Relaxed surfaces of NiSbS (P213)

Miller indices refer to the conventional cell with roughly a = 5.9 Å. A slab's termination, or an adsorbate's site, needn't be the most stable one. Unless it was free, the lattice is the bulk crystal's, which may come from another functional.

A (100) slab (8 Ni, 8 S and 8 Sb atoms), relaxed in RPBE:
24
Lattice="6.0165 0 0 0 6.0165 0 0 0 24.8467" pbc="T T F"
Sb 3.581 3.685 7.092
S 0.65 2.29 7.265
Ni 4.626 1.448 7.948
Ni 1.333 4.315 8.166
Sb 2.226 0.737 8.493
S 5.179 5.21 8.452
Sb 5.351 2.283 10.213
S 2.305 3.754 10.234
Ni 4.464 4.618 10.837
Ni 1.713 1.599 11.011
S 3.858 0.763 11.668
Sb 0.813 5.263 11.652
S 0.85 2.245 13.178
Sb 3.821 3.762 13.195
Ni 4.721 1.409 13.836
Ni 1.456 4.407 14.009
Sb 2.343 0.725 14.634
S 5.313 5.27 14.612
Sb 5.234 2.271 16.354
S 2.17 3.815 16.395
Ni 4.341 4.71 16.681
Ni 1.618 1.56 16.899
S 3.658 0.718 17.581
Sb 0.572 5.339 17.754

A (100) slab with CO2H added as an adsorbate (1 C, 1 H, 8 Ni, 2 O, 8 S and 8 Sb atoms), relaxed in RPBE with the first 12 atoms held:
28
Lattice="6.0165 0 0 0 6.0165 0 0 0 24.8467" pbc="T T F"
Sb 3.581 3.685 5.842
S 0.65 2.29 6.015
Ni 4.626 1.448 6.698
Ni 1.333 4.315 6.916
Sb 2.226 0.737 7.243
S 5.179 5.21 7.202
Sb 5.351 2.283 8.963
S 2.305 3.754 8.984
Ni 4.464 4.618 9.587
Ni 1.713 1.599 9.761
S 3.858 0.763 10.418
Sb 0.813 5.263 10.402
Sb 3.822 3.751 11.937
S 0.857 2.233 11.954
Ni 4.709 1.394 12.589
Ni 1.471 4.394 12.777
S 5.347 5.246 13.341
Sb 2.326 0.737 13.449
Sb 5.246 2.241 15.04
S 2.187 3.809 15.108
Ni 4.359 4.667 15.364
Ni 1.615 1.558 15.816
S 3.742 0.648 16.29
Sb 0.564 5.291 16.515
C 1.221 2.09 17.709
O 0.141 2.557 18.045
H 3.007 1.608 18.195
O 2.213 2.005 18.625

A (100) slab with CO2H added as an adsorbate (1 C, 1 H, 8 Ni, 2 O, 8 S and 8 Sb atoms), relaxed in RPBE with the first 12 atoms held:
28
Lattice="6.0165 0 0 0 6.0165 0 0 0 24.8467" pbc="T T F"
Sb 3.581 3.685 5.842
S 0.65 2.29 6.015
Ni 4.626 1.448 6.698
Ni 1.333 4.315 6.916
Sb 2.226 0.737 7.243
S 5.179 5.21 7.202
Sb 5.351 2.283 8.963
S 2.305 3.754 8.984
Ni 4.464 4.618 9.587
Ni 1.713 1.599 9.761
S 3.858 0.763 10.418
Sb 0.813 5.263 10.402
S 0.822 2.24 11.926
Sb 3.799 3.756 11.932
Ni 4.677 1.409 12.575
Ni 1.447 4.407 12.777
S 5.309 5.26 13.359
Sb 2.291 0.756 13.461
Sb 5.166 2.262 14.995
S 2.168 3.778 14.963
Ni 4.28 4.69 15.34
Ni 1.522 1.588 15.739
S 3.647 0.668 16.252
Sb 0.492 5.344 16.485
O 1.267 2.327 17.64
O 0.288 0.498 18.596
C 0.772 1.669 18.613
H 0.766 2.194 19.591
